Relaxed surfaces of Y2RhSb (Pnma)

Miller indices refer to the conventional cell with roughly a = 8.3 Å, b = 4.3 Å, c = 11.1 Å. A slab's termination, or an adsorbate's site, needn't be the most stable one. Unless it was free, the lattice is the bulk crystal's, which may come from another functional.

A (101) slab (8 Rh, 8 Sb and 16 Y atoms, net moment 3.6 μB), relaxed in r2SCAN:
32
Lattice="4.3159 0 0 0 14.2224 0 0 0 28.9296" pbc="T T F"
Sb 3.237 4.397 7.817
Y 1.079 11.045 8.974
Y 1.079 6.341 9.286
Y 1.079 2.959 9.665
Sb 3.237 8.547 9.919
Y 3.237 14.028 10.182
Rh 3.237 4.689 10.461
Rh 3.237 11.126 10.563
Rh 1.079 12.682 11.378
Rh 1.079 4.973 12.011
Y 1.079 9.791 12.055
Sb 1.079 0.9 12.436
Y 3.237 6.653 12.625
Y 3.237 3.134 12.81
Y 3.237 12.715 13.288
Sb 3.237 9.437 14.299
Sb 1.079 4.786 14.63
Y 1.079 1.508 15.642
Y 1.079 11.089 16.119
Y 1.079 7.569 16.304
Sb 3.237 13.323 16.494
Y 3.237 4.431 16.874
Rh 3.237 9.249 16.918
Rh 3.237 1.541 17.552
Rh 1.079 3.096 18.367
Rh 1.079 9.533 18.469
Y 1.079 0.194 18.748
Sb 1.079 5.676 19.011
Y 3.237 11.264 19.265
Y 3.237 7.881 19.644
Y 3.237 3.177 19.956
Sb 1.079 9.825 21.113

A (001) slab (4 Rh, 4 Sb and 8 Y atoms, net moment 1.7 μB), relaxed in r2SCAN:
16
Lattice="4.3159 0 0 0 8.1083 0 0 0 25.7174" pbc="T T F"
Y 3.237 4.677 7.718
Sb 1.079 6.992 8.123
Y 1.079 1.67 9.388
Rh 1.079 4.674 9.479
Rh 3.237 3.217 10.22
Y 3.237 6.365 10.534
Sb 3.237 1.193 11.93
Y 1.079 3.646 12.19
Y 1.079 7.7 13.527
Sb 3.237 5.247 13.788
Y 3.237 2.31 15.183
Rh 3.237 7.271 15.497
Rh 1.079 0.62 16.239
Y 1.079 5.724 16.329
Sb 1.079 2.938 17.595
Y 3.237 0.623 18

A (102) slab (12 Rh, 12 Sb and 24 Y atoms, net moment 6.7 μB), relaxed in r2SCAN:
48
Lattice="4.3159 0 0 0 19.9878 0 0 0 28.4746" pbc="T T F"
Y 1.079 15.191 7.797
Rh 1.079 3.872 7.894
Y 3.237 18.357 7.946
Y 3.237 5.635 8.282
Sb 3.237 8.618 8.689
Y 3.237 2.432 9.263
Rh 3.237 15.855 9.281
Sb 3.237 13.19 9.466
Rh 1.079 17.581 9.501
Sb 1.079 0.239 9.574
Y 1.079 10.916 9.617
Sb 1.079 4.544 10.42
Y 1.079 7.807 11.073
Rh 3.237 9.661 11.134
Y 1.079 15.031 11.128
Y 3.237 18.198 11.31
Y 1.079 1.827 12.412
Y 3.237 4.936 12.633
Rh 1.079 10.457 12.578
Y 3.237 12.225 12.626
Sb 3.237 15.404 13.352
Y 3.237 9.024 13.965
Rh 3.237 2.429 14.086
Sb 3.237 19.782 14.16
Sb 1.079 6.784 14.314
Rh 1.079 4.15 14.388
Y 1.079 17.543 14.509
Sb 1.079 11.162 15.123
Y 1.079 1.642 15.842
Y 1.079 14.341 15.848
Rh 3.237 16.11 15.896
Y 3.237 4.751 16.063
Y 1.079 8.368 17.165
Y 3.237 11.535 17.346
Rh 1.079 16.905 17.341
Y 3.237 18.76 17.401
Sb 3.237 2.035 18.054
Sb 3.237 6.34 18.901
Y 3.237 15.651 18.857
Rh 3.237 8.985 18.973
Sb 1.079 13.376 19.009
Y 1.079 4.146 19.212
Rh 1.079 10.712 19.194
Sb 1.079 17.948 19.786
Y 1.079 0.944 20.192
Y 1.079 8.209 20.529
Rh 3.237 2.706 20.581
Y 3.237 11.375 20.678
